Relaxed structures from a DFT study of Zr on Al's site in YAl3N4 (Cm)

They can include metastable forms and reference structures, such as a clean host or a free molecule. Learned potentials proposed many of the starting structures, and made any amorphous part.

A periodic cell (Al26N36Y9Zr, charge +1), relaxed in r2SCAN:
72
Lattice="0 -9.8123 0 9.1326 0 5.0285 -8.6343 -4.9061 5.0669" pbc="T T T"
Y 0.006 -6.548 0.003
N 0.156 -4.907 1.336
N 0.153 -8.181 1.368
N 0.154 -1.633 1.37
Al 1.896 -8.146 2.033
Al 1.897 -1.666 2.034
Al 1.865 -4.906 2.063
Al -1.381 -8.146 2.407
Al -1.329 -4.907 2.442
Al -1.381 -1.665 2.409
N -1.31 -9.811 3.399
N 4.738 -8.179 3.392
N -1.206 -6.546 3.429
N 4.715 -4.907 3.429
N -1.206 -3.268 3.428
N 4.738 -1.633 3.393
N -4.691 -9.813 3.923
N 1.378 -8.072 3.922
N 1.296 -4.906 3.936
N 1.379 -1.739 3.923
N -4.62 -6.539 3.971
N 7.202 -6.549 3.965
N -4.62 -3.272 3.973
N 7.202 -3.263 3.967
Al 6.337 -8.187 4.437
Al 6.336 -1.627 4.439
Al -5.53 -11.464 4.467
Zr 0.433 -9.811 4.54
Al -5.528 -8.161 4.467
Al 0.401 -6.491 4.463
Al -5.512 -4.907 4.468
Al 6.322 -4.907 4.47
Al 0.402 -3.321 4.462
Y -2.816 -9.81 5.045
Y 3.312 -8.13 5.048
Y 3.211 -4.908 5.038
Y 3.312 -1.679 5.047
Y -8.628 -8.172 5.069
Y -2.691 -6.55 5.054
Y -8.611 -4.909 5.073
Y -2.689 -3.27 5.056
N 3.303 -9.812 6.342
N -2.55 -11.427 6.388
N -2.551 -8.199 6.39
N 3.362 -6.521 6.398
N -2.544 -4.908 6.388
N 3.363 -3.293 6.4
N -5.791 -11.435 6.496
N -5.79 -8.19 6.496
N 5.991 -8.177 6.472
N 0.106 -6.548 6.502
N -5.81 -4.905 6.514
N 6.035 -4.907 6.505
N 0.107 -3.265 6.501
N 5.991 -1.637 6.475
N 0.087 -9.814 6.674
Al 5.03 -9.812 7.106
Al 5.062 -6.524 7.136
Al -0.848 -4.905 7.138
Al 5.063 -3.29 7.137
Al -0.88 -11.466 7.186
Al -0.881 -8.159 7.188
Al -4.029 -11.442 7.501
Al -4.03 -8.182 7.503
Al 1.875 -6.538 7.494
Al -4.031 -4.906 7.486
Al 1.874 -3.277 7.494
Al 1.909 -9.813 7.556
N 1.996 -11.467 8.489
N 1.997 -8.159 8.489
N 1.999 -4.907 8.482
N -1.403 -4.907 9.009

A periodic cell (Al26N36Y9Zr, charge -1), relaxed in r2SCAN:
72
Lattice="0 -9.8123 0 9.1326 0 5.0285 -8.6343 -4.9061 5.0669" pbc="T T T"
Y -0.001 -9.817 0.045
N 0.151 -8.112 1.293
N 0.126 -4.91 1.341
N 0.177 -1.684 1.34
Al 1.837 -8.116 2.071
Al 1.835 -4.918 2.082
Al 1.883 -1.698 2.074
Al -1.355 -8.13 2.381
Al -1.387 -4.908 2.426
Al -1.365 -1.665 2.381
N -1.307 -9.793 3.188
N 4.689 -8.188 3.421
N -1.278 -6.519 3.427
N 4.691 -4.914 3.443
N -1.262 -3.286 3.41
N 4.726 -1.661 3.386
N 1.254 -7.984 3.881
N 1.246 -4.914 3.943
N 1.336 -1.867 3.923
N -4.584 -9.82 4.001
N 7.162 -6.555 3.966
N -4.633 -6.537 3.97
N -4.619 -3.289 3.977
N 7.184 -3.272 3.973
N 7.2 -0.003 3.967
Al 0.352 -6.492 4.434
Al -5.478 -11.456 4.51
Al -5.479 -8.187 4.508
Al 6.287 -8.179 4.473
Al -5.531 -4.911 4.488
Al 6.29 -4.913 4.477
Al 0.356 -3.345 4.453
Al 6.311 -1.643 4.453
Zr 0.502 -9.913 4.638
Y 3.284 -11.418 5.042
Y -2.602 -9.848 5.001
Y 3.167 -8.231 5.011
Y 3.167 -4.913 5.034
Y -2.722 -6.564 5.072
Y -2.701 -3.279 5.071
N -2.591 -11.449 6.419
N -2.535 -8.234 6.391
N 3.323 -6.554 6.377
N -2.578 -4.919 6.412
N 3.333 -3.286 6.391
N -5.806 -11.433 6.518
N 3.444 -9.814 6.461
N -5.791 -8.208 6.511
N 6.01 -8.137 6.468
N 0.082 -6.549 6.544
N -5.846 -4.909 6.522
N 5.991 -4.913 6.483
N 0.079 -3.282 6.535
N 6.003 -1.671 6.457
N 0.167 -9.821 6.808
Al 5.028 -6.548 7.112
Al 5.038 -3.285 7.123
Al -0.9 -11.455 7.18
Al 5.142 -9.802 7.151
Al -0.867 -8.183 7.203
Al -0.879 -4.916 7.172
Al -4.068 -11.446 7.516
Al -4.033 -8.216 7.498
Al 1.88 -6.548 7.514
Al -4.084 -4.913 7.508
Al 1.877 -3.281 7.511
Al 1.996 -9.818 7.592
N 2.065 -11.477 8.516
N 2.057 -8.166 8.526
N 1.979 -4.913 8.505
Y 0.494 -11.416 10.035
Y 0.509 -8.191 10.07

A periodic cell (Al26N36Y9Zr, charge -1, atomic moments summing to 1.2 μB), relaxed in r2SCAN:
72
Lattice="0 -9.8123 0 9.1326 0 5.0285 -8.6343 -4.9061 5.0669" pbc="T T T"
Y 0.016 -9.81 0.014
N 0.16 -8.134 1.306
N 0.142 -4.925 1.313
N 0.179 -1.669 1.315
Al 1.898 -1.701 2.032
Al 1.856 -8.127 2.063
Al 1.839 -4.912 2.072
Al -1.359 -8.133 2.375
Al -1.365 -4.924 2.405
Al -1.354 -1.669 2.379
N -1.309 -9.792 3.218
N 4.685 -8.189 3.434
N -1.248 -6.535 3.418
N -1.247 -3.308 3.355
N 4.729 -1.635 3.382
N 4.678 -4.893 3.452
N 1.296 -8.019 3.902
N 1.245 -4.905 3.933
N 1.38 -1.864 3.855
N -4.578 -9.819 3.999
N -4.614 -6.532 3.965
N 7.174 -6.545 3.95
N -4.583 -3.273 3.982
N 7.18 -3.262 3.968
Al 0.375 -6.494 4.438
Al 0.353 -3.297 4.425
Al -5.472 -11.452 4.506
Al -5.472 -8.181 4.495
Al 6.299 -8.17 4.454
Al -5.496 -4.896 4.485
Al 6.292 -4.91 4.467
Al 6.313 -1.63 4.453
Zr 0.448 -9.915 4.569
Y 3.269 -11.41 5.032
Y -2.628 -9.856 5.032
Y 3.158 -4.886 5.037
Y -2.635 -13.035 5.065
Y 3.205 -8.205 5.054
Y -2.7 -6.542 5.059
N -2.538 -8.208 6.386
N 3.341 -6.526 6.381
N -2.558 -4.886 6.392
N 3.353 -3.259 6.392
N -5.813 -11.434 6.52
N -2.635 -11.429 6.467
N 3.44 -9.808 6.464
N -5.781 -8.209 6.489
N 6.014 -8.14 6.462
N 0.095 -6.537 6.535
N -5.824 -4.905 6.515
N 6.005 -4.913 6.478
N 0.102 -3.287 6.55
N 6.016 -1.656 6.455
N 0.146 -9.783 6.776
Al -0.895 -11.441 7.128
Al 5.045 -6.532 7.11
Al 5.062 -3.273 7.123
Al 5.14 -9.807 7.152
Al -0.872 -8.162 7.198
Al -0.864 -4.9 7.164
Al -4.096 -11.44 7.54
Al -4.033 -8.197 7.495
Al 1.892 -6.534 7.513
Al -4.056 -4.895 7.492
Al 1.888 -3.265 7.506
Al 1.972 -9.806 7.574
N 2.067 -11.46 8.51
N 2.059 -8.153 8.516
N 2.016 -4.898 8.499
N -1.427 -14.712 9.026
Y 0.499 -11.44 10.027
Y 0.506 -8.195 10.061

A periodic cell (Al26N36Y9Zr, charge -3), relaxed in r2SCAN:
72
Lattice="0 -9.8123 0 9.1326 0 5.0285 -8.6343 -4.9061 5.0669" pbc="T T T"
Y -0.029 -9.816 0.061
N 0.121 -4.906 1.246
N 0.162 -8.121 1.321
N 0.163 -1.694 1.324
Al 1.803 -4.906 2.046
Al 1.868 -8.123 2.083
Al 1.87 -1.686 2.081
Al -3.716 -9.813 2.206
Al -1.426 -8.099 2.301
Al -1.428 -1.719 2.299
Al -1.38 -4.91 2.355
N -1.808 -9.815 2.821
N -1.262 -6.511 3.335
N -1.266 -3.311 3.331
N 4.666 -8.183 3.407
N 4.669 -1.626 3.4
N 4.645 -4.905 3.473
N 1.402 -8.006 3.888
N 1.175 -4.904 3.895
N 1.407 -1.809 3.886
N 7.177 -9.811 3.966
N -4.572 -6.524 3.98
N -4.572 -3.288 3.982
N -4.499 -9.813 4.112
Al 6.277 -8.141 4.431
Al 0.352 -6.57 4.366
Al 0.349 -3.24 4.36
Al 6.278 -1.668 4.428
Al -5.411 -11.424 4.531
Al -5.411 -8.2 4.529
Al -5.488 -4.905 4.513
Al 6.276 -4.904 4.46
Zr 0.567 -9.817 4.876
Y -2.401 -9.812 4.999
Y 3.079 -4.908 5.01
Y -2.624 -13.029 5.058
Y -2.627 -6.587 5.06
Y 3.288 -11.382 5.15
Y 3.282 -8.252 5.152
N 5.979 -8.005 6.35
N 5.978 -1.81 6.345
N -2.637 -11.418 6.444
N -2.631 -8.206 6.444
N 3.316 -6.497 6.396
N -2.566 -4.901 6.384
N 3.313 -3.32 6.401
N -5.826 -11.425 6.52
N -5.823 -8.199 6.515
N -5.827 -4.905 6.511
N 5.992 -4.907 6.46
N 3.682 -9.818 6.577
N 0.091 -6.529 6.584
N 0.091 -3.282 6.592
N 0.173 -9.81 6.916
Al -0.916 -11.456 7.147
Al -0.913 -8.166 7.149
Al 5.037 -6.499 7.098
Al 5.037 -3.314 7.099
Al -0.876 -4.904 7.178
Al -4.109 -11.429 7.516
Al -4.106 -8.195 7.513
Al 1.884 -6.534 7.538
Al -4.072 -4.904 7.488
Al 1.879 -3.28 7.539
Al 2.112 -9.817 7.564
N 2.131 -11.469 8.526
N 2.132 -8.159 8.522
N 2.001 -4.908 8.555
N -1.461 -11.44 9.004
N -1.459 -8.179 9.004
Y 0.517 -11.448 9.995
Y 0.522 -8.175 9.994

A periodic cell (Al26N36Y9Zr, charge -3, atomic moments summing to 1 μB), relaxed in r2SCAN:
72
Lattice="0 -9.8123 0 9.1326 0 5.0285 -8.6343 -4.9061 5.0669" pbc="T T T"
Y -0.02 -9.812 0.07
N 0.179 -8.117 1.328
N 0.134 -4.905 1.26
N 0.18 -1.696 1.328
Al 1.882 -8.12 2.09
Al 1.817 -4.904 2.056
Al 1.88 -1.688 2.091
Al -3.665 -9.813 2.238
Al -1.4 -8.092 2.32
Al -1.399 -1.724 2.32
Al -1.357 -4.906 2.378
N -1.754 -9.814 2.89
N 4.671 -8.186 3.428
N -1.236 -6.507 3.364
N -1.238 -3.307 3.366
N 4.672 -1.627 3.428
N 4.673 -4.907 3.469
N 1.399 -8.002 3.906
N 1.205 -4.901 3.912
N 1.391 -1.8 3.908
N 7.187 -9.811 3.973
N -4.58 -6.524 3.984
N 7.182 -6.545 3.966
N -4.582 -3.286 3.983
N 7.18 -3.264 3.965
N -4.482 -9.811 4.143
Al 0.369 -6.547 4.409
Al 0.366 -3.26 4.413
Al -5.421 -11.413 4.503
Al -5.42 -8.209 4.504
Al 6.287 -8.146 4.455
Al -5.496 -4.906 4.512
Al 6.296 -4.905 4.472
Al 6.287 -1.665 4.454
Zr 0.599 -9.808 4.779
Y 3.117 -4.908 5.01
Y -2.643 -13.045 5.062
Y -2.434 -9.813 5.058
Y -2.639 -6.581 5.061
Y 3.303 -11.356 5.19
Y 3.304 -8.271 5.196
N 6.021 -8.005 6.381
N 3.332 -6.491 6.404
N -2.572 -4.907 6.397
N 3.331 -3.322 6.403
N 6.023 -1.809 6.38
N -5.82 -11.426 6.52
N -2.633 -11.447 6.453
N -5.819 -8.195 6.522
N -2.633 -8.179 6.453
N -5.824 -4.905 6.523
N 6.01 -4.906 6.481
N 3.765 -9.818 6.617
N 0.09 -6.528 6.573
N 0.088 -3.283 6.573
N 0.039 -9.813 6.914
Al 5.052 -6.5 7.108
Al 5.051 -3.311 7.107
Al -0.924 -11.444 7.18
Al -0.923 -8.18 7.179
Al -0.878 -4.906 7.18
Al 2.051 -9.813 7.449
Al -4.102 -11.44 7.527
Al -4.101 -8.186 7.528
Al 1.884 -6.536 7.527
Al -4.07 -4.907 7.513
Al 1.883 -3.278 7.526
N 2.119 -11.454 8.483
N 2.122 -8.173 8.484
N 1.994 -4.907 8.55
Y 0.539 -11.44 9.995
Y 0.539 -8.183 9.993

A periodic cell (Al26N36Y9Zr, charge -2, atomic moments summing to 0.5 μB), relaxed in r2SCAN:
72
Lattice="0 -9.8123 0 9.1326 0 5.0285 -8.6343 -4.9061 5.0669" pbc="T T T"
Y -0.029 -9.812 0.073
N 0.162 -8.122 1.343
N 0.124 -4.904 1.279
N 0.162 -1.689 1.344
Al 1.873 -8.121 2.086
Al 1.82 -4.904 2.054
Al 1.871 -1.686 2.088
Al -3.733 -9.813 2.194
Al -1.432 -8.096 2.308
Al -1.433 -1.72 2.308
Al -1.373 -4.906 2.389
N -1.8 -9.814 2.857
N 4.68 -8.179 3.399
N -1.255 -6.519 3.373
N -1.257 -3.296 3.376
N 4.68 -1.634 3.398
N 4.678 -4.908 3.455
N 1.381 -8.003 3.906
N 1.207 -4.902 3.906
N 1.374 -1.801 3.911
N -4.597 -6.522 3.974
N -4.6 -3.289 3.973
N -4.538 -9.811 4.097
Al 6.291 -8.145 4.426
Al 0.364 -6.535 4.401
Al 0.363 -3.275 4.405
Al 6.291 -1.666 4.425
Al -5.437 -11.432 4.52
Al -5.436 -8.191 4.521
Al -5.513 -4.906 4.503
Al 6.296 -4.905 4.462
Zr 0.573 -9.808 4.784
Y -2.479 -9.812 4.999
Y 3.12 -4.91 5.002
Y -2.669 -13.056 5.057
Y 3.297 -11.388 5.136
Y 3.297 -8.243 5.138
Y -2.664 -6.574 5.058
N -2.596 -11.426 6.424
N -2.597 -8.204 6.428
N 5.979 -8.016 6.352
N 3.314 -6.501 6.391
N -2.571 -4.908 6.389
N 3.312 -3.317 6.391
N 5.98 -1.799 6.35
N -5.816 -11.428 6.518
N -5.816 -8.193 6.519
N 0.091 -6.535 6.547
N -5.835 -4.905 6.519
N 6.001 -4.906 6.471
N 0.09 -3.278 6.547
N 3.653 -9.819 6.562
N 0.188 -9.814 6.851
Al 5.033 -6.5 7.097
Al 5.031 -3.313 7.096
Al -0.889 -11.453 7.161
Al -0.89 -8.172 7.161
Al -0.875 -4.907 7.164
Al -4.08 -11.43 7.506
Al -4.081 -8.197 7.507
Al 1.876 -6.532 7.525
Al -4.073 -4.907 7.492
Al 1.875 -3.285 7.525
Al 2.102 -9.815 7.58
N 2.102 -11.473 8.516
N 2.105 -8.157 8.515
N 1.976 -4.909 8.543
N -1.441 -11.443 9.004
N -1.441 -8.18 9.005
N -1.444 -4.905 9.023
Y 0.522 -11.444 10.024
Y 0.524 -8.178 10.023

A periodic cell (Al26N36Y9Zr, charge -2, atomic moments summing to 1.7 μB), relaxed in r2SCAN:
72
Lattice="0 -9.8123 0 9.1326 0 5.0285 -8.6343 -4.9061 5.0669" pbc="T T T"
Y 0.002 -9.813 0.022
N 0.175 -8.12 1.286
N 0.137 -4.906 1.281
N 0.177 -1.693 1.288
Al 1.877 -8.109 2.038
Al 1.878 -1.701 2.04
Al 1.824 -4.904 2.061
Al -1.366 -8.126 2.343
Al -1.365 -1.687 2.345
Al -1.366 -4.906 2.382
N -1.388 -9.811 3.105
N 4.677 -8.193 3.425
N -1.249 -6.512 3.354
N -1.249 -3.3 3.357
N 4.676 -1.622 3.426
N 4.652 -4.908 3.475
N 1.359 -7.972 3.855
N 1.223 -4.903 3.92
N 1.355 -1.833 3.859
N -4.537 -9.813 4.026
N 7.19 -9.812 3.962
N -4.576 -6.532 3.981
N 7.16 -6.55 3.961
N -4.577 -3.28 3.98
N 7.16 -3.262 3.962
Al 0.357 -6.523 4.408
Al 0.356 -3.286 4.413
Al -5.44 -11.438 4.508
Zr 0.427 -9.81 4.541
Al -5.439 -8.187 4.508
Al 6.287 -8.17 4.455
Al -5.48 -4.906 4.498
Al 6.279 -4.906 4.466
Al 6.287 -1.643 4.455
Y 3.125 -4.907 5.038
Y -2.639 -13.043 5.066
Y 3.221 -11.399 5.082
Y -2.557 -9.813 5.062
Y 3.221 -8.227 5.082
Y -2.636 -6.588 5.065
N 6.011 -8.121 6.44
N 3.345 -6.532 6.394
N -2.565 -4.909 6.387
N 3.344 -3.283 6.392
N 6.013 -1.692 6.44
N -5.803 -11.42 6.506
N -2.623 -11.435 6.464
N 3.509 -9.814 6.506
N -5.802 -8.203 6.508
N -2.623 -8.193 6.466
N -5.825 -4.906 6.512
N 6.001 -4.907 6.473
N 0.1 -6.527 6.561
N 0.098 -3.288 6.562
N 0.161 -9.815 6.883
Al -0.89 -11.433 7.147
Al -0.889 -8.193 7.147
Al 5.056 -6.53 7.116
Al 5.056 -3.283 7.114
Al 5.214 -9.813 7.186
Al -0.871 -4.908 7.17
Al -4.092 -11.436 7.535
Al -4.092 -8.191 7.537
Al 1.895 -6.538 7.523
Al -4.063 -4.908 7.494
Al 1.894 -3.278 7.522
Al 1.991 -9.813 7.568
N 2.102 -11.473 8.514
N 2.103 -8.155 8.515
N 2.025 -4.907 8.52
Y 0.506 -11.427 10.002
Y 0.505 -8.196 10.002

A periodic cell (Al26N36Y9Zr, atomic moments summing to 0.7 μB), relaxed in r2SCAN:
72
Lattice="0 -9.8123 0 9.1326 0 5.0285 -8.6343 -4.9061 5.0669" pbc="T T T"
Y 0.016 -0.009 0.021
N 0.153 -8.164 1.346
N 0.155 -1.665 1.348
N 0.135 -4.916 1.352
Al 1.874 -8.133 2.059
Al 1.847 -4.915 2.082
Al 1.875 -1.696 2.06
Al -1.364 -8.156 2.413
Al -1.37 -4.915 2.441
Al -1.365 -1.672 2.413
N -1.272 -9.82 3.331
N 4.729 -8.181 3.4
N -1.252 -6.54 3.435
N 4.702 -4.916 3.434
N -1.251 -3.289 3.434
N 4.729 -1.651 3.399
N 1.322 -7.989 3.908
N 1.267 -4.913 3.947
N 1.323 -1.838 3.912
N -4.64 -9.819 3.972
N 7.185 -6.555 3.972
N -4.635 -6.544 3.971
N -4.634 -3.283 3.971
N 7.185 -3.273 3.972
Al -5.513 -11.463 4.491
Al -5.514 -8.178 4.492
Al 6.318 -8.19 4.46
Al 0.37 -6.485 4.457
Al -5.528 -4.914 4.475
Al 6.301 -4.914 4.476
Al 0.37 -3.344 4.46
Al 6.318 -1.639 4.46
Zr 0.512 -9.821 4.573
Y -2.716 -9.822 5.021
Y 3.255 -8.199 5.02
Y 3.189 -4.914 5.037
Y 3.258 -1.63 5.022
Y -2.715 -13.089 5.069
Y -2.716 -6.555 5.068
N -2.554 -11.431 6.396
N 3.366 -9.82 6.425
N -2.554 -8.214 6.395
N 3.342 -6.551 6.385
N -2.567 -4.916 6.407
N 3.341 -3.279 6.386
N -5.798 -11.437 6.505
N -5.797 -8.205 6.505
N 6.005 -8.174 6.482
N 0.086 -6.551 6.524
N -5.835 -4.915 6.521
N 6.005 -4.914 6.495
N 0.085 -3.279 6.524
N 6.004 -1.654 6.482
N 0.115 -9.822 6.725
Al 5.071 -9.819 7.132
Al 5.041 -6.545 7.126
Al 5.041 -3.283 7.127
Al -0.884 -11.469 7.196
Al -0.884 -8.173 7.196
Al -0.87 -4.915 7.161
Al -4.04 -11.443 7.506
Al -4.04 -8.201 7.506
Al 1.874 -6.551 7.499
Al -4.065 -4.916 7.505
Al 1.873 -3.28 7.499
Al 1.936 -9.821 7.58
N 2.016 -11.475 8.51
N 2.016 -8.167 8.511
N 1.988 -4.915 8.485
N -1.419 -4.914 9.028
Y 0.496 -11.448 10.086
Y 0.496 -8.194 10.088

A periodic cell (Al26N36Y9Zr, charge +1), relaxed in r2SCAN:
72
Lattice="0 -9.8123 0 9.1326 0 5.0285 -8.6343 -4.9061 5.0669" pbc="T T T"
N 0.125 -8.193 1.312
N 0.166 -4.91 1.341
N 0.125 -1.626 1.313
Al 1.809 -8.164 2.074
Al 1.857 -4.91 2.09
Al 1.809 -1.652 2.073
Al -1.329 -8.184 2.447
Al -1.321 -4.91 2.43
Al -1.328 -1.634 2.448
N -1.217 -9.815 3.437
N -1.181 -6.546 3.409
N 4.733 -4.91 3.422
N -1.183 -3.274 3.409
N 4.712 -8.028 3.543
N 4.713 -1.79 3.545
N 1.279 -8.181 3.938
N 1.278 -1.635 3.936
N -4.613 -9.815 3.979
N -4.641 -6.533 3.97
N 1.305 -4.908 3.958
N -4.644 -3.284 3.97
Al -5.514 -11.447 4.476
Al 0.396 -9.815 4.457
Al -5.513 -8.183 4.478
Al 6.338 -8.117 4.526
Al 0.414 -6.539 4.457
Al -5.554 -4.909 4.455
Al 6.344 -4.909 4.452
Al 0.411 -3.279 4.456
Al 6.338 -1.701 4.527
Y 9.058 -9.815 4.997
Y -2.682 -6.581 4.973
Y 3.239 -4.917 5.034
Y -2.684 -3.232 4.972
Y 3.161 -11.479 5.099
Y -8.599 -11.441 5.058
Y -2.684 -9.812 5.069
Y -8.598 -8.19 5.059
Y 3.164 -8.153 5.099
N -2.449 -4.907 6.271
N -2.567 -11.476 6.399
N 3.373 -9.818 6.39
N -2.568 -8.15 6.4
N 3.361 -6.521 6.41
N 3.359 -3.304 6.409
N -5.819 -11.454 6.522
N 0.103 -9.813 6.502
N -5.82 -8.176 6.524
N 6.034 -8.174 6.516
N 0.127 -6.55 6.508
N -5.885 -4.909 6.483
N 6.035 -4.908 6.493
N 0.128 -3.266 6.508
N 6.034 -1.646 6.518
Al -0.852 -11.455 7.137
Al 5.073 -9.816 7.138
Al -0.852 -8.172 7.139
Al 5.067 -6.532 7.127
Al -0.785 -4.908 7.103
Al 5.065 -3.286 7.127
Al -4.056 -11.4 7.496
Al 1.878 -9.815 7.495
Al -4.056 -8.231 7.498
Al 1.878 -6.544 7.504
Al 1.878 -3.276 7.506
Zr -3.976 -4.909 7.564
N 2.015 -11.446 8.47
N 2.016 -8.185 8.47
N 1.953 -4.91 8.488
N -1.393 -11.441 9.012
N -1.392 -8.188 9.013
N -1.551 -4.908 8.953

A periodic cell (Al26N36Y9Zr, charge -1), relaxed in r2SCAN:
72
Lattice="0 -9.8123 0 9.1326 0 5.0285 -8.6343 -4.9061 5.0669" pbc="T T T"
Y 0.13 -9.814 0.1
N 0.057 -8.101 1.361
N 0.12 -4.909 1.354
N 0.056 -1.716 1.359
N 2.472 -9.814 1.484
Al 1.729 -8.131 2.128
Al 1.815 -4.908 2.1
Al 1.729 -1.683 2.125
Al -1.398 -8.154 2.47
Al -1.355 -4.908 2.47
Al -1.397 -1.661 2.469
N -1.219 -9.814 3.415
N 4.713 -4.91 3.417
N 4.742 -8.038 3.465
N -1.255 -6.532 3.477
N -1.255 -3.285 3.474
N 4.74 -1.779 3.466
N -4.677 -13.007 3.895
N -4.678 -6.621 3.895
N -4.627 -9.813 3.971
N 7.284 -9.814 4.045
N 1.243 -8.155 3.988
N 1.252 -4.906 3.97
N 1.24 -1.655 3.984
Al 6.321 -4.908 4.448
Al -5.522 -11.427 4.464
Al 0.376 -9.812 4.469
Al -5.522 -8.199 4.465
Al 6.367 -8.17 4.485
Al 0.361 -6.532 4.525
Al 0.36 -3.281 4.522
Al 6.366 -1.645 4.486
Al -5.394 -4.904 4.569
Y -2.693 -9.812 5.035
Y 3.205 -8.176 5.029
Y 3.203 -4.904 5.018
Y 3.2 -1.638 5.023
Y -2.782 -6.446 5.07
Y -2.779 -3.365 5.071
N 3.365 -6.539 6.346
N 3.367 -3.268 6.348
N -2.576 -11.474 6.367
N 3.344 -9.815 6.377
N -2.575 -8.151 6.367
N -5.847 -11.447 6.541
N 0.08 -9.813 6.5
N -5.847 -8.182 6.541
N 6.003 -8.178 6.494
N -2.224 -4.906 6.485
N 6.02 -4.907 6.492
N 6.005 -1.634 6.496
N 0.204 -6.574 6.556
N 0.203 -3.239 6.553
Al -0.864 -11.47 7.123
Al 5.043 -9.814 7.126
Al -0.864 -8.155 7.124
Al 5.051 -6.557 7.113
Al 5.053 -3.255 7.112
Al -0.626 -4.907 7.236
Zr -4.087 -4.907 7.387
Al -4.048 -11.4 7.49
Al 1.857 -9.814 7.476
Al -4.048 -8.23 7.49
Al 1.948 -6.553 7.527
Al 1.949 -3.26 7.526
N 2.006 -11.422 8.48
N 2.007 -8.205 8.48
N 2.039 -4.907 8.492
N -1.416 -11.434 8.996
N -1.418 -8.192 8.996
Y 0.5 -11.429 10.069
Y 0.499 -8.202 10.068

A periodic cell (Al26N36Y9Zr, charge -1, atomic moments summing to 1.2 μB), relaxed in r2SCAN:
72
Lattice="0 -9.8123 0 9.1326 0 5.0285 -8.6343 -4.9061 5.0669" pbc="T T T"
Y 0.034 -6.533 0.024
Y 0.033 -3.286 0.022
N 0.104 -8.189 1.335
N 0.102 -1.632 1.334
N 0.142 -4.909 1.383
Al 1.812 -8.209 2.088
Al 1.844 -4.908 2.104
Al 1.809 -1.609 2.087
Al -1.343 -8.174 2.471
Al -1.353 -4.908 2.464
Al -1.344 -1.644 2.472
Zr 4.659 -9.815 2.688
N -1.205 -9.814 3.435
N -1.21 -6.54 3.443
N 4.746 -4.908 3.39
N -1.212 -3.279 3.446
N 4.755 -7.89 3.528
N 4.753 -1.928 3.535
N 7.092 -9.813 3.913
N 1.246 -8.165 3.95
N 1.243 -1.647 3.948
N -4.629 -9.812 3.997
N -4.667 -6.534 3.966
N 1.303 -4.906 3.976
N -4.667 -3.279 3.967
Al 6.344 -4.907 4.436
Al -5.529 -11.446 4.484
Al 0.4 -9.813 4.462
Al -5.53 -8.179 4.484
Al 6.315 -8.11 4.537
Al 0.402 -6.537 4.48
Al -5.581 -4.907 4.473
Al 0.402 -3.277 4.48
Al 6.315 -1.705 4.54
Y 3.193 -11.404 5.047
Y -2.684 -9.811 5.036
Y 9.078 -9.816 5.009
Y 3.196 -8.22 5.043
Y -2.725 -6.542 5.022
Y 3.268 -4.905 5.021
Y -2.726 -3.268 5.025
N -2.423 -4.906 6.309
N -2.546 -11.448 6.377
N -2.548 -8.173 6.378
N 3.349 -6.533 6.385
N -5.971 -4.91 6.413
N 3.348 -3.28 6.386
N -5.839 -11.446 6.516
N 0.099 -9.812 6.518
N 3.319 -9.811 6.479
N -5.839 -8.183 6.517
N 6.027 -8.167 6.545
N 0.128 -6.558 6.517
N 6.015 -4.907 6.493
N 0.128 -3.254 6.518
N 6.027 -1.648 6.546
Al -0.853 -11.449 7.146
Al 5.038 -9.812 7.13
Al -0.853 -8.173 7.145
Al 5.034 -6.54 7.128
Al -0.785 -4.906 7.115
Al 5.035 -3.274 7.129
Al -4.047 -11.376 7.469
Al 1.844 -9.813 7.526
Al -4.048 -8.252 7.471
Al 1.879 -6.548 7.488
Al 1.878 -3.266 7.489
N 1.992 -11.456 8.496
N 1.992 -8.17 8.496
N 1.94 -4.907 8.461
N -1.37 -11.43 9.024
N -1.371 -8.194 9.023

A periodic cell (Al26N36Y9Zr, charge -3), relaxed in r2SCAN:
72
Lattice="0 -9.8123 0 9.1326 0 5.0285 -8.6343 -4.9061 5.0669" pbc="T T T"
N -0.006 -8.001 1.336
N 0.133 -4.855 1.369
N 0.138 -1.612 1.433
Al 1.69 -8.038 2.07
Al 1.846 -4.859 2.092
Al 1.815 -1.437 2.28
Al -1.427 -8.128 2.462
Al -1.366 -4.895 2.466
Al -1.342 -1.641 2.515
N -1.253 -9.761 3.436
N 4.744 -8.093 3.431
N 4.759 -4.941 3.413
N -1.276 -6.502 3.479
N -1.295 -3.297 3.491
N 4.923 -1.855 3.509
N -4.67 -6.644 3.839
N -4.629 -9.851 3.913
N -4.648 -3.21 3.858
N 1.198 -8.133 3.951
N 1.257 -4.889 3.975
N 1.052 -11.467 4.102
N 7.358 -0.025 4.057
Al -5.516 -11.464 4.437
Al -5.492 -8.227 4.429
Al 6.376 -8.224 4.446
Al 6.36 -4.919 4.447
Al 0.33 -9.794 4.51
Al 0.347 -6.518 4.519
Al -5.418 -4.901 4.489
Al 6.452 -1.673 4.508
Al 0.311 -3.293 4.558
Y 3.181 -1.648 4.847
Y -2.731 -9.862 5.03
Y 3.176 -8.25 4.954
Y 3.23 -4.926 5
Y -8.51 -8.109 5.106
Y -2.796 -6.52 5.098
Y -2.796 -3.445 5.119
Y -8.404 -14.649 5.17
N -6.25 -14.485 6.276
N 3.353 -9.886 6.324
N 3.375 -6.598 6.281
N 3.382 -3.273 6.298
N -2.563 -11.517 6.356
N -2.515 -8.232 6.376
N -5.837 -11.399 6.542
N 0.096 -9.83 6.534
N -5.764 -8.22 6.473
N 6 -8.205 6.465
N 0.216 -6.613 6.541
N -2.256 -5.001 6.493
N 6.026 -4.929 6.462
N 6.076 -1.65 6.509
N 0.176 -3.289 6.573
Al -0.855 -11.504 7.11
Al 5.052 -9.857 7.076
Al 5.048 -6.593 7.069
Al 5.066 -3.246 7.075
Al -0.821 -8.194 7.154
Al -0.659 -4.958 7.245
Al 1.889 -9.86 7.45
Zr -4.31 -4.995 7.371
Al -4.026 -11.435 7.496
Al -3.993 -8.242 7.501
Al 1.963 -6.596 7.472
Al 1.952 -3.291 7.466
N 2.033 -8.245 8.449
N 2.043 -4.953 8.395
N 2.012 -11.471 8.465
N -1.422 -11.47 8.976
N -1.289 -8.247 9.043
Y 0.487 -11.344 10.034
